Relaxed surfaces of ThRuGe2 (Cmcm)

Miller indices refer to the conventional cell with roughly a = 4.3 Å, b = 17.5 Å, c = 4.2 Å. A slab's termination, or an adsorbate's site, needn't be the most stable one. Unless it was free, the lattice is the bulk crystal's, which may come from another functional.

A (010) slab (4 Ge, 2 Ru and 2 Th atoms), relaxed in RPBE:
8
Lattice="4.2789 0 0 0 4.3866 0 0 0 23.1799" pbc="T T F"
Ge 0 3.29 7.898
Th 2.139 1.097 9.158
Ge 0 3.29 10.366
Ru 0 1.097 11.569
Ru 2.139 3.29 11.611
Ge 2.139 1.097 12.814
Th 0 3.29 14.022
Ge 2.139 1.097 15.282

A (010) slab with H added as an adsorbate (8 Ge, 1 H, 4 Ru and 4 Th atoms), relaxed in RPBE with the first 10 atoms held:
17
Lattice="4.2789 4.3866 0 -4.2789 4.3866 0 0 0 23.1799" pbc="T T F"
Ge 0 3.29 6.648
Ge 0 7.677 6.648
Th -2.139 5.483 7.908
Th 2.139 5.483 7.908
Ge 0 3.29 9.116
Ge 0 7.677 9.116
Ru 0 1.097 10.319
Ru 0 5.483 10.319
Ru -2.139 3.29 10.361
Ru 2.139 3.29 10.361
Ge -2.125 5.483 11.569
Ge 2.124 5.483 11.552
Th 0.016 3.231 12.746
Th 0.016 7.736 12.746
H -0.59 1.097 14.038
Ge -2.034 5.483 14.034
Ge 1.965 5.483 14.087

A (010) slab with H added as an adsorbate (8 Ge, 1 H, 4 Ru and 4 Th atoms), relaxed in RPBE with the first 10 atoms held:
17
Lattice="4.2789 4.3866 0 -4.2789 4.3866 0 0 0 23.1799" pbc="T T F"
Ge 0 3.29 6.648
Ge 0 7.677 6.648
Th -2.139 5.483 7.908
Th 2.139 5.483 7.908
Ge 0 3.29 9.116
Ge 0 7.677 9.116
Ru 0 1.097 10.319
Ru 0 5.483 10.319
Ru -2.139 3.29 10.361
Ru 2.139 3.29 10.361
Ge -2.149 5.483 11.563
Ge 2.149 5.483 11.563
Th 0 3.345 12.744
Th 0 7.621 12.744
H 0 5.483 13.994
Ge -2.157 5.483 14.063
Ge 2.157 5.483 14.063

A (010) slab with CO added as an adsorbate (1 C, 8 Ge, 1 O, 4 Ru and 4 Th atoms), relaxed in RPBE with the first 10 atoms held:
18
Lattice="4.2789 4.3866 0 -4.2789 4.3866 0 0 0 23.1799" pbc="T T F"
Ge 0 3.29 6.648
Ge 0 7.677 6.648
Th -2.139 5.483 7.908
Th 2.139 5.483 7.908
Ge 0 3.29 9.116
Ge 0 7.677 9.116
Ru 0 1.097 10.319
Ru 0 5.483 10.319
Ru -2.139 3.29 10.361
Ru 2.139 3.29 10.361
Ge -2.139 5.483 11.558
Ge 2.139 5.483 11.558
Th 0 7.677 12.747
Th 0 3.29 12.85
Ge -2.139 5.483 14.032
Ge 2.139 5.483 14.032
C 0 3.293 15.494
O 0 3.294 16.644
